Relaxed structures from a DFT study of CH3CH2CH adsorbed on Rh(211)

They can include metastable forms and reference structures, such as a clean host or a free molecule. Learned potentials proposed many of the starting structures, and made any amorphous part.

A slab (C3H6Rh72), relaxed in rev-vdW-DF2 with the first 36 atoms held:
81
Lattice="10.4379 0 0 -2.0876 10.227 0 0 0 25" pbc="T T F"
Rh 9.394 0.852 6
Rh 7.307 2.557 6
Rh 5.219 4.261 6
Rh 3.131 5.966 6
Rh 1.044 7.67 6
Rh -1.044 9.375 6
Rh 3.479 0 6.778
Rh 1.392 1.704 6.778
Rh -0.696 3.409 6.778
Rh 7.654 5.114 6.778
Rh 5.567 6.818 6.778
Rh 3.479 8.523 6.778
Rh 5.915 0.852 7.556
Rh 3.827 2.557 7.556
Rh 1.74 4.261 7.556
Rh -0.348 5.966 7.556
Rh 8.002 7.67 7.556
Rh 5.915 9.375 7.556
Rh 0 0 8.334
Rh 8.35 1.704 8.334
Rh 6.263 3.409 8.334
Rh 4.175 5.114 8.334
Rh 2.088 6.818 8.334
Rh 0 8.523 8.334
Rh 2.436 0.852 9.112
Rh 0.348 2.557 9.112
Rh 8.698 4.261 9.112
Rh 6.611 5.966 9.112
Rh 4.523 7.67 9.112
Rh 2.436 9.375 9.112
Rh 6.959 0 9.89
Rh 4.871 1.704 9.89
Rh 2.783 3.409 9.89
Rh 0.696 5.114 9.89
Rh -1.392 6.818 9.89
Rh 6.959 8.523 9.89
Rh 9.387 0.838 10.652
Rh 7.295 2.543 10.656
Rh 5.206 4.25 10.653
Rh 3.118 5.952 10.657
Rh 1.032 7.656 10.659
Rh -1.054 9.359 10.656
Rh 1.376 1.679 11.399
Rh 9.724 3.381 11.399
Rh 7.631 5.089 11.399
Rh 5.545 6.797 11.399
Rh 3.463 8.498 11.398
Rh 1.371 10.207 11.397
Rh 5.914 0.853 12.175
Rh 3.83 2.562 12.175
Rh 1.741 4.254 12.182
Rh -0.351 5.961 12.178
Rh 7.996 7.67 12.181
Rh 5.921 9.378 12.173
Rh 8.351 1.692 13.028
Rh 6.251 3.406 13.028
Rh 4.173 5.111 13.038
Rh 2.087 6.815 13.046
Rh -0.002 8.521 13.046
Rh 8.35 10.225 13.039
Rh 2.435 0.843 13.704
Rh 0.344 2.546 13.698
Rh 8.691 4.252 13.696
Rh 6.601 5.96 13.697
Rh 4.515 7.666 13.703
Rh 2.412 9.347 13.682
Rh 2.758 3.362 14.417
Rh 0.659 5.069 14.415
Rh 9.01 6.773 14.415
Rh 6.919 8.488 14.415
Rh 4.872 1.65 14.491
Rh 4.817 10.216 14.478
H 7.407 3.015 15.79
C 6.221 1.217 15.94
H 8.986 1.221 16.531
C 7.085 2.285 16.557
H 5.738 0.553 16.69
C 8.323 1.71 17.262
H 6.47 2.847 17.287
H 8.888 2.512 17.759
H 8.04 0.964 18.021

A slab (C3H6Rh72), relaxed in rev-vdW-DF2 with the first 36 atoms held:
81
Lattice="10.4379 0 0 -2.0876 10.227 0 0 0 25" pbc="T T F"
Rh 9.394 0.852 6
Rh 7.307 2.557 6
Rh 5.219 4.261 6
Rh 3.131 5.966 6
Rh 1.044 7.67 6
Rh -1.044 9.375 6
Rh 3.479 0 6.778
Rh 1.392 1.704 6.778
Rh -0.696 3.409 6.778
Rh 7.654 5.114 6.778
Rh 5.567 6.818 6.778
Rh 3.479 8.523 6.778
Rh 5.915 0.852 7.556
Rh 3.827 2.557 7.556
Rh 1.74 4.261 7.556
Rh -0.348 5.966 7.556
Rh 8.002 7.67 7.556
Rh 5.915 9.375 7.556
Rh 0 0 8.334
Rh 8.35 1.704 8.334
Rh 6.263 3.409 8.334
Rh 4.175 5.114 8.334
Rh 2.088 6.818 8.334
Rh 0 8.523 8.334
Rh 2.436 0.852 9.112
Rh 0.348 2.557 9.112
Rh 8.698 4.261 9.112
Rh 6.611 5.966 9.112
Rh 4.523 7.67 9.112
Rh 2.436 9.375 9.112
Rh 6.959 0 9.89
Rh 4.871 1.704 9.89
Rh 2.783 3.409 9.89
Rh 0.696 5.114 9.89
Rh -1.392 6.818 9.89
Rh 6.959 8.523 9.89
Rh 9.386 0.838 10.655
Rh 7.296 2.544 10.661
Rh 5.207 4.251 10.655
Rh 3.119 5.952 10.656
Rh 1.032 7.656 10.659
Rh -1.055 9.36 10.656
Rh 1.375 1.68 11.399
Rh 9.723 3.381 11.401
Rh 7.631 5.089 11.401
Rh 5.546 6.797 11.399
Rh 3.461 8.499 11.397
Rh 1.373 10.205 11.397
Rh 5.915 0.853 12.18
Rh 3.828 2.563 12.168
Rh 1.742 4.255 12.182
Rh -0.352 5.961 12.178
Rh 7.996 7.671 12.182
Rh 5.921 9.376 12.168
Rh 0.001 0 13.04
Rh 8.348 1.692 13.037
Rh 6.251 3.404 13.037
Rh 4.175 5.115 13.04
Rh 2.086 6.813 13.044
Rh -0.005 8.52 13.044
Rh 2.438 0.845 13.701
Rh 0.344 2.548 13.698
Rh 8.692 4.253 13.698
Rh 6.603 5.96 13.698
Rh 4.516 7.672 13.701
Rh 2.409 9.342 13.684
Rh 2.763 3.362 14.415
Rh 0.66 5.069 14.415
Rh 9.01 6.774 14.415
Rh 6.917 8.493 14.415
Rh 4.859 1.644 14.492
Rh 4.814 10.203 14.492
C 6.1 1.079 15.993
H 6.789 1.923 16.202
H 2.996 8.654 16.514
H 1.616 9.781 16.514
C 2.519 9.478 17.07
C 5.567 0.427 17.244
H 6.441 0.107 17.846
H 5.08 1.219 17.846
H 2.199 9.086 18.047

A slab (C3H6Rh72), relaxed in rev-vdW-DF2 with the first 36 atoms held:
81
Lattice="10.4379 0 0 -2.0876 10.227 0 0 0 25" pbc="T T F"
Rh 9.394 0.852 6
Rh 7.307 2.557 6
Rh 5.219 4.261 6
Rh 3.131 5.966 6
Rh 1.044 7.67 6
Rh -1.044 9.375 6
Rh 3.479 0 6.778
Rh 1.392 1.704 6.778
Rh -0.696 3.409 6.778
Rh 7.654 5.114 6.778
Rh 5.567 6.818 6.778
Rh 3.479 8.523 6.778
Rh 5.915 0.852 7.556
Rh 3.827 2.557 7.556
Rh 1.74 4.261 7.556
Rh -0.348 5.966 7.556
Rh 8.002 7.67 7.556
Rh 5.915 9.375 7.556
Rh 0 0 8.334
Rh 8.35 1.704 8.334
Rh 6.263 3.409 8.334
Rh 4.175 5.114 8.334
Rh 2.088 6.818 8.334
Rh 0 8.523 8.334
Rh 2.436 0.852 9.112
Rh 0.348 2.557 9.112
Rh 8.698 4.261 9.112
Rh 6.611 5.966 9.112
Rh 4.523 7.67 9.112
Rh 2.436 9.375 9.112
Rh 6.959 0 9.89
Rh 4.871 1.704 9.89
Rh 2.783 3.409 9.89
Rh 0.696 5.114 9.89
Rh -1.392 6.818 9.89
Rh 6.959 8.523 9.89
Rh 9.382 0.841 10.658
Rh 7.298 2.547 10.656
Rh 5.205 4.244 10.662
Rh 3.119 5.952 10.659
Rh 1.035 7.66 10.66
Rh -1.054 9.362 10.659
Rh 1.378 1.681 11.393
Rh 9.725 3.39 11.394
Rh 7.638 5.094 11.394
Rh 5.546 6.794 11.392
Rh 3.46 8.505 11.409
Rh 1.377 10.207 11.405
Rh 5.929 0.848 12.163
Rh 3.842 2.543 12.209
Rh 1.742 4.256 12.183
Rh -0.349 5.968 12.18
Rh 7.999 7.67 12.178
Rh 5.901 9.372 12.169
Rh 8.341 1.706 13.038
Rh 6.266 3.404 13.035
Rh 4.174 5.104 13.039
Rh 2.089 6.822 13.049
Rh 0.002 8.525 13.048
Rh 8.333 10.224 13.037
Rh 2.379 0.854 13.687
Rh 0.327 2.553 13.693
Rh 8.69 4.258 13.697
Rh 6.607 5.956 13.696
Rh 4.532 7.631 13.684
Rh 2.407 9.344 13.771
Rh 4.802 1.682 14.446
Rh 2.724 3.377 14.42
Rh 0.657 5.076 14.417
Rh 9.01 6.777 14.418
Rh 6.922 8.482 14.416
Rh 4.87 10.161 14.491
C 3.148 10.129 15.534
H 4.953 1.01 16.04
H 0.792 8.82 16.405
H 3.229 8.218 16.501
C 2.902 9.242 16.744
C 1.436 9.239 17.195
H 3.172 0.032 17.411
H 3.548 9.598 17.57
H 1.319 8.632 18.104

A slab (C3H6Rh72), relaxed in rev-vdW-DF2 with the first 36 atoms held:
81
Lattice="10.4379 0 0 -2.0876 10.227 0 0 0 25" pbc="T T F"
Rh 9.394 0.852 6
Rh 7.307 2.557 6
Rh 5.219 4.261 6
Rh 3.131 5.966 6
Rh 1.044 7.67 6
Rh -1.044 9.375 6
Rh 3.479 0 6.778
Rh 1.392 1.704 6.778
Rh -0.696 3.409 6.778
Rh 7.654 5.114 6.778
Rh 5.567 6.818 6.778
Rh 3.479 8.523 6.778
Rh 5.915 0.852 7.556
Rh 3.827 2.557 7.556
Rh 1.74 4.261 7.556
Rh -0.348 5.966 7.556
Rh 8.002 7.67 7.556
Rh 5.915 9.375 7.556
Rh 0 0 8.334
Rh 8.35 1.704 8.334
Rh 6.263 3.409 8.334
Rh 4.175 5.114 8.334
Rh 2.088 6.818 8.334
Rh 0 8.523 8.334
Rh 2.436 0.852 9.112
Rh 0.348 2.557 9.112
Rh 8.698 4.261 9.112
Rh 6.611 5.966 9.112
Rh 4.523 7.67 9.112
Rh 2.436 9.375 9.112
Rh 6.959 0 9.89
Rh 4.871 1.704 9.89
Rh 2.783 3.409 9.89
Rh 0.696 5.114 9.89
Rh -1.392 6.818 9.89
Rh 6.959 8.523 9.89
Rh 9.386 0.838 10.654
Rh 7.296 2.544 10.66
Rh 5.207 4.25 10.654
Rh 3.119 5.952 10.657
Rh 1.032 7.656 10.659
Rh -1.055 9.359 10.657
Rh 1.375 1.679 11.399
Rh 9.724 3.382 11.399
Rh 7.631 5.09 11.399
Rh 5.545 6.796 11.399
Rh 3.463 8.498 11.396
Rh 1.371 10.206 11.396
Rh 5.914 0.852 12.177
Rh 3.828 2.563 12.171
Rh 1.741 4.255 12.181
Rh -0.352 5.961 12.177
Rh 7.996 7.67 12.181
Rh 5.922 9.377 12.17
Rh 8.349 1.693 13.034
Rh 6.252 3.405 13.036
Rh 4.174 5.113 13.04
Rh 2.086 6.814 13.046
Rh -0.003 8.52 13.047
Rh -2.088 10.225 13.04
Rh 2.435 0.842 13.702
Rh 0.343 2.547 13.698
Rh 8.69 4.251 13.696
Rh 6.602 5.959 13.698
Rh 4.513 7.668 13.702
Rh 2.41 9.344 13.682
Rh 2.76 3.361 14.415
Rh 0.658 5.069 14.414
Rh 9.009 6.772 14.415
Rh 6.917 8.489 14.415
Rh 4.866 1.648 14.489
Rh 4.816 10.21 14.48
C 6.184 1.179 15.95
H 6.883 2.018 16.136
H 2.862 9.943 16.96
C 5.67 0.514 17.202
H 5.258 9.378 17.517
H 5.117 1.272 17.791
C 4.727 10.175 18.06
H 7.545 0.732 18.309
H 4.336 9.756 18.998

A slab (C3H6Rh72), relaxed in rev-vdW-DF2 with the first 36 atoms held:
81
Lattice="10.4379 0 0 -2.0876 10.227 0 0 0 25" pbc="T T F"
Rh 9.394 0.852 6
Rh 7.307 2.557 6
Rh 5.219 4.261 6
Rh 3.131 5.966 6
Rh 1.044 7.67 6
Rh -1.044 9.375 6
Rh 3.479 0 6.778
Rh 1.392 1.704 6.778
Rh -0.696 3.409 6.778
Rh 7.654 5.114 6.778
Rh 5.567 6.818 6.778
Rh 3.479 8.523 6.778
Rh 5.915 0.852 7.556
Rh 3.827 2.557 7.556
Rh 1.74 4.261 7.556
Rh -0.348 5.966 7.556
Rh 8.002 7.67 7.556
Rh 5.915 9.375 7.556
Rh 0 0 8.334
Rh 8.35 1.704 8.334
Rh 6.263 3.409 8.334
Rh 4.175 5.114 8.334
Rh 2.088 6.818 8.334
Rh 0 8.523 8.334
Rh 2.436 0.852 9.112
Rh 0.348 2.557 9.112
Rh 8.698 4.261 9.112
Rh 6.611 5.966 9.112
Rh 4.523 7.67 9.112
Rh 2.436 9.375 9.112
Rh 6.959 0 9.89
Rh 4.871 1.704 9.89
Rh 2.783 3.409 9.89
Rh 0.696 5.114 9.89
Rh -1.392 6.818 9.89
Rh 6.959 8.523 9.89
Rh 9.382 0.838 10.657
Rh 7.295 2.543 10.659
Rh 5.208 4.246 10.657
Rh 3.123 5.952 10.654
Rh 1.033 7.657 10.661
Rh -1.056 9.364 10.655
Rh 1.37 1.683 11.399
Rh 9.725 3.385 11.396
Rh 7.634 5.092 11.396
Rh 5.55 6.793 11.399
Rh 3.461 8.495 11.4
Rh 1.368 10.203 11.4
Rh 5.911 0.847 12.177
Rh 3.82 2.557 12.181
Rh 1.747 4.262 12.168
Rh -0.349 5.966 12.179
Rh 8.003 7.676 12.169
Rh 5.916 9.368 12.182
Rh 10.437 0 13.04
Rh 8.348 1.7 13.046
Rh 6.259 3.406 13.046
Rh 4.176 5.112 13.04
Rh 2.086 6.806 13.036
Rh -0.012 8.517 13.038
Rh 2.427 0.846 13.698
Rh 0.338 2.556 13.702
Rh 8.672 4.23 13.682
Rh 6.612 5.956 13.702
Rh 4.519 7.661 13.698
Rh 2.428 9.366 13.697
Rh 4.834 1.659 14.415
Rh 2.741 3.377 14.415
Rh 6.936 8.475 14.415
Rh 4.834 10.182 14.414
Rh 0.639 5.093 14.483
Rh 9.039 6.76 14.492
C -0.128 6.231 15.972
H 0.569 7.059 16.208
H 9.019 4.757 16.889
C -0.684 5.524 17.183
H 0.944 4.098 17.465
H -1.229 6.267 17.796
C 0.427 4.885 18.035
H 1.175 5.635 18.333
H 0.005 4.435 18.945
